Relaxed structures: P4/mbm V3B2(100) on P4/mmm Ba2Nb5O9(001)

2 cells of V3B2(100) on 2 of Ba2Nb5O9(001), with [001] along [110]; the film is strained by +3.5% and −1.8% in the plane and +0.0% along its normal. The learned potential PET-MAD placed the film on the substrate, for up to three pairs of terminations. DFT then relaxed up to 6 Å on each side of the interface, with the rest of the substrate held and the rest of the film rigid, and the same atoms of each slab alone.

The interface (16 B, 4 Ba, 10 Nb, 18 O and 24 V atoms), relaxed in r2SCAN+rVV10:
72
Lattice="4.1681 4.1681 0 -4.1681 4.1681 0 0 0 35.84" pbc="T T F"
O 2.078 2.077 6.623
O 2.078 6.245 6.623
Ba -4.161 4.166 6.755
Ba 0.007 4.166 6.755
O -0.001 2.082 8.584
O -2.082 4.165 8.584
O 2.086 4.164 8.584
Nb -2.084 6.25 8.601
O -0.001 6.25 8.584
Nb 2.084 6.25 8.601
O 2.082 2.081 10.575
O 2.082 6.249 10.575
Ba -4.167 4.167 10.724
Ba 0.001 4.167 10.724
O 0.005 2.07 12.552
O -2.068 4.161 12.649
O 2.097 4.161 12.552
O 0.006 6.235 12.649
Nb -2.08 6.247 12.757
Nb 2.086 6.248 12.753
Nb 0.009 2.072 14.678
O 0.009 4.158 14.736
Nb 2.095 4.159 14.678
O 0.015 8.32 14.749
Nb -2.075 4.113 14.793
Nb 0.054 6.242 14.793
O 0.023 2.083 16.691
O 2.084 4.145 16.691
Nb -1.992 1.992 16.83
O -2.051 4.202 16.852
O -0.034 6.219 16.852
Nb 1.969 2.2 17.442
V -1.848 3.988 18.754
V 0.181 6.017 18.754
B 0.776 1.403 19.368
B 2.767 3.394 19.368
V -1.551 1.553 19.782
V 0.551 3.619 19.808
V -3.616 3.618 20.511
V -1.509 5.679 20.527
B -1.385 3.464 20.921
B 0.705 5.555 20.921
V 0.228 1.851 21.526
V 2.319 3.942 21.526
B -2.307 4.389 22.188
B -0.219 6.477 22.188
V -2.158 2.159 22.585
V -0.067 4.237 22.588
V -0.064 0.066 23.363
V 2.019 2.151 23.354
B -0.217 2.303 23.753
B 1.867 4.387 23.753
V -1.841 3.927 24.399
V 0.243 6.011 24.399
B 0.704 1.383 25.014
B 2.788 3.467 25.014
V -1.548 1.549 25.419
V 0.536 3.633 25.419
V -3.611 3.612 26.189
V -1.527 5.696 26.189
B -1.383 3.469 26.653
B 0.701 5.553 26.653
V 0.24 1.846 27.186
V 2.324 3.93 27.186
B -2.342 4.429 27.876
B -0.258 6.513 27.876
V -2.169 2.172 28.307
V -0.085 4.256 28.307
V -0.164 0.165 28.969
V 1.92 2.249 28.969
B -0.196 2.282 29.21
B 1.888 4.366 29.21

The strained slab of P4/mbm V3B2(100) alone (16 B and 24 V atoms), relaxed in r2SCAN+rVV10:
40
Lattice="4.1681 4.1681 0 -4.1681 4.1681 0 0 0 24" pbc="T T F"
V -1.909 4.001 6.783
V 0.175 6.085 6.783
B 0.734 1.358 7.442
B 2.818 3.442 7.442
V -1.498 1.506 7.749
V 0.586 3.59 7.749
V -3.57 3.578 8.499
V -1.486 5.662 8.499
B -1.347 3.439 8.893
B 0.737 5.524 8.893
V 0.246 1.846 9.552
V 2.33 3.93 9.552
B -2.279 4.371 10.187
B -0.195 6.455 10.187
V -2.131 2.139 10.579
V -0.047 4.223 10.579
V -0.04 0.048 11.355
V 2.044 2.132 11.355
B -0.196 2.288 11.757
B 1.888 4.372 11.757
V -1.817 3.909 12.397
V 0.267 5.993 12.397
B 0.728 1.365 13.012
B 2.812 3.449 13.012
V -1.523 1.53 13.417
V 0.561 3.614 13.417
V -3.587 3.594 14.188
V -1.502 5.678 14.188
B -1.359 3.451 14.652
B 0.725 5.535 14.652
V 0.264 1.828 15.185
V 2.348 3.912 15.185
B -2.318 4.411 15.875
B -0.234 6.495 15.875
V -2.145 2.153 16.305
V -0.061 4.237 16.305
V -0.14 0.147 16.967
V 1.944 2.231 16.967
B -0.172 2.264 17.209
B 1.912 4.348 17.209

The interface (16 B, 4 Ba, 10 Nb, 18 O and 24 V atoms), relaxed in r2SCAN+rVV10:
72
Lattice="4.1681 4.1681 0 -4.1681 4.1681 0 0 0 35.84" pbc="T T F"
O 2.078 2.077 6.656
O 2.078 6.245 6.656
Ba -4.161 4.166 6.788
Ba 0.007 4.166 6.788
O -0.001 2.082 8.617
O -2.082 4.165 8.617
O 2.086 4.164 8.617
Nb -2.084 6.25 8.633
O -0.001 6.25 8.617
Nb 2.084 6.25 8.633
O 2.082 2.081 10.607
O 2.082 6.249 10.607
Ba -4.167 4.167 10.757
Ba 0.001 4.167 10.757
O -0.002 2.085 12.592
O 2.081 4.167 12.592
O -2.089 4.166 12.683
O -0.001 6.255 12.683
Nb -2.084 6.25 12.786
Nb 2.084 6.25 12.792
Nb 0.008 2.088 14.705
Nb 2.078 4.157 14.706
Nb -2.089 4.186 14.811
O -0.009 4.175 14.793
O 4.164 4.17 14.795
Nb -0.021 6.255 14.81
O -0.011 2.103 16.751
O 2.062 4.177 16.751
Nb 2.011 2.155 16.909
O -2.089 4.155 16.913
O 0.011 6.255 16.913
Nb 2.181 6.154 17.109
V -2.231 4.245 18.837
V -0.08 6.394 18.837
B 1.925 2.241 19.217
B 3.998 4.334 19.32
V 0.291 3.87 19.665
V 2.324 6.008 19.714
B -1.339 5.503 20.421
B 0.742 7.59 20.506
V 0.561 1.528 20.826
V 2.636 3.604 20.826
V -1.502 3.593 21.596
V 0.572 5.667 21.596
B 0.711 3.454 21.97
B 2.801 5.532 21.989
V -1.819 5.983 22.625
V 0.26 8.072 22.65
B -0.201 4.365 23.248
B 1.884 6.449 23.247
V -0.045 2.125 23.64
V 2.04 4.209 23.64
V -2.128 4.209 24.451
V -0.045 6.293 24.451
B 1.887 2.278 24.843
B 3.971 4.362 24.843
V 0.263 3.901 25.45
V 2.347 5.985 25.45
B -1.365 5.531 26.117
B 0.719 7.615 26.117
V 0.58 1.5 26.498
V 2.664 3.584 26.498
V -1.521 3.602 27.267
V 0.563 5.686 27.267
B 0.76 3.407 27.63
B 2.844 5.491 27.63
V -1.815 5.98 28.415
V 0.269 8.064 28.415
B -2.223 2.223 28.803
B -0.139 4.307 28.803
V -0.138 2.22 29.188
V 1.946 4.304 29.188

The strained slab of P4/mbm V3B2(100) alone (16 B and 24 V atoms), relaxed in r2SCAN+rVV10:
40
Lattice="4.1681 4.1681 0 -4.1681 4.1681 0 0 0 24" pbc="T T F"
V -2.209 4.29 6.85
V -0.125 6.374 6.85
B 1.943 2.222 7.226
B 4.027 4.306 7.226
V 0.235 3.929 7.633
V 2.32 6.013 7.633
B -1.336 5.501 8.427
B 0.748 7.585 8.427
V 0.534 1.547 8.758
V 2.618 3.631 8.758
V -1.524 3.604 9.549
V 0.56 5.688 9.549
B 0.693 3.471 9.924
B 2.777 5.556 9.924
V -1.844 6.009 10.582
V 0.24 8.093 10.582
B -0.218 4.383 11.202
B 1.866 6.467 11.202
V -0.062 2.143 11.59
V 2.022 4.227 11.59
V -2.148 4.229 12.4
V -0.064 6.313 12.4
B 1.867 2.299 12.792
B 3.951 4.383 12.792
V 0.243 3.921 13.4
V 2.327 6.005 13.4
B -1.385 5.551 14.067
B 0.699 7.635 14.067
V 0.56 1.52 14.447
V 2.644 3.604 14.447
V -1.541 3.622 15.216
V 0.544 5.707 15.216
B -1.344 1.343 15.579
B 0.74 3.427 15.579
V -1.835 6 16.365
V 0.249 8.084 16.365
B -2.243 2.243 16.752
B -0.159 4.327 16.752
V -0.158 2.241 17.137
V 1.926 4.325 17.137

The interface (16 B, 4 Ba, 10 Nb, 18 O and 24 V atoms), relaxed in r2SCAN+rVV10:
72
Lattice="4.1681 4.1681 0 -4.1681 4.1681 0 0 0 35.84" pbc="T T F"
O 2.078 2.077 6.632
O 2.078 6.245 6.632
Ba -4.161 4.166 6.763
Ba 0.007 4.166 6.763
O -0.001 2.082 8.593
O -2.082 4.165 8.593
O 2.086 4.164 8.593
Nb -2.084 6.25 8.609
O -0.001 6.25 8.593
Nb 2.084 6.25 8.609
O 2.082 2.081 10.583
O 2.082 6.249 10.583
Ba -4.167 4.167 10.732
Ba 0.001 4.167 10.732
O 0.001 2.077 12.649
O -2.08 4.161 12.574
O 2.088 4.165 12.649
O 0.004 6.246 12.574
Nb 2.082 2.083 12.768
Nb 2.086 6.247 12.759
Nb -2.081 4.162 14.697
O 0.004 4.161 14.729
Nb 0.004 6.247 14.697
Nb 0.006 2.084 14.786
Nb 2.082 4.159 14.786
O 0 8.333 14.782
O -2.029 4.154 16.723
O 0.011 6.194 16.723
Nb -2.022 6.188 16.813
O -0.027 2.134 16.872
O 2.031 4.192 16.872
Nb 2.016 6.317 17.175
B 0.148 8.185 18.776
V 0.074 1.983 18.873
V 2.181 4.091 18.873
B -1.958 6.123 18.91
V -2.044 4.133 19.597
V 0.032 6.209 19.596
B 0.208 3.957 20.046
B 2.281 6.052 19.964
V 1.781 2.384 20.818
V 3.873 4.461 20.789
B -0.733 4.898 21.287
B 1.343 6.99 21.253
V -0.604 2.68 21.723
V 1.485 4.769 21.723
V -2.659 4.738 22.508
V -0.572 6.824 22.508
B 1.326 2.839 22.942
B 3.414 4.919 22.935
V -0.295 4.46 23.538
V 1.787 6.546 23.531
B -1.913 6.079 24.184
B 0.171 8.163 24.184
V 0.015 2.066 24.574
V 2.099 4.15 24.574
V -2.067 4.148 25.362
V 0.017 6.232 25.362
B 0.167 4 25.76
B 2.251 6.084 25.76
V 1.804 2.362 26.386
V 3.888 4.446 26.386
B -0.776 4.941 27.061
B 1.308 7.025 27.061
V -0.632 2.711 27.432
V 1.452 4.795 27.432
V -2.71 4.791 28.186
V -0.626 6.875 28.186
B 1.339 2.826 28.478
B 3.423 4.91 28.478
V -0.144 4.301 29.154
V 1.94 6.385 29.154

The strained slab of P4/mbm V3B2(100) alone (16 B and 24 V atoms), relaxed in r2SCAN+rVV10:
40
Lattice="4.1681 4.1681 0 -4.1681 4.1681 0 0 0 24" pbc="T T F"
B -3.824 3.827 6.756
B -1.74 5.911 6.756
V 0.307 1.781 7.033
V 2.391 3.865 7.033
V -1.874 3.962 7.677
V 0.21 6.046 7.677
B -1.699 1.703 8.114
B 0.385 3.787 8.114
V -0.121 0.125 8.801
V 1.963 2.209 8.801
B -2.647 2.651 9.339
B -0.563 4.735 9.339
V -0.431 2.519 9.81
V 1.653 4.603 9.81
V -2.487 4.575 10.565
V -0.403 6.659 10.565
B -0.573 0.576 10.985
B 1.511 2.66 10.985
V -2.202 2.206 11.599
V -0.118 4.29 11.599
B -3.818 3.822 12.238
B -1.734 5.906 12.238
V 0.194 1.893 12.628
V 2.278 3.977 12.628
V -1.888 3.976 13.416
V 0.196 6.06 13.416
B -1.739 1.743 13.814
B 0.345 3.827 13.814
V -0.101 0.105 14.44
V 1.983 2.189 14.44
B -2.681 2.685 15.116
B -0.597 4.769 15.116
V -0.453 2.539 15.487
V 1.631 4.623 15.487
V -2.531 4.619 16.24
V -0.448 6.703 16.24
B -0.566 0.57 16.532
B 1.518 2.654 16.532
V 0.035 4.128 17.209
V 2.119 6.212 17.209
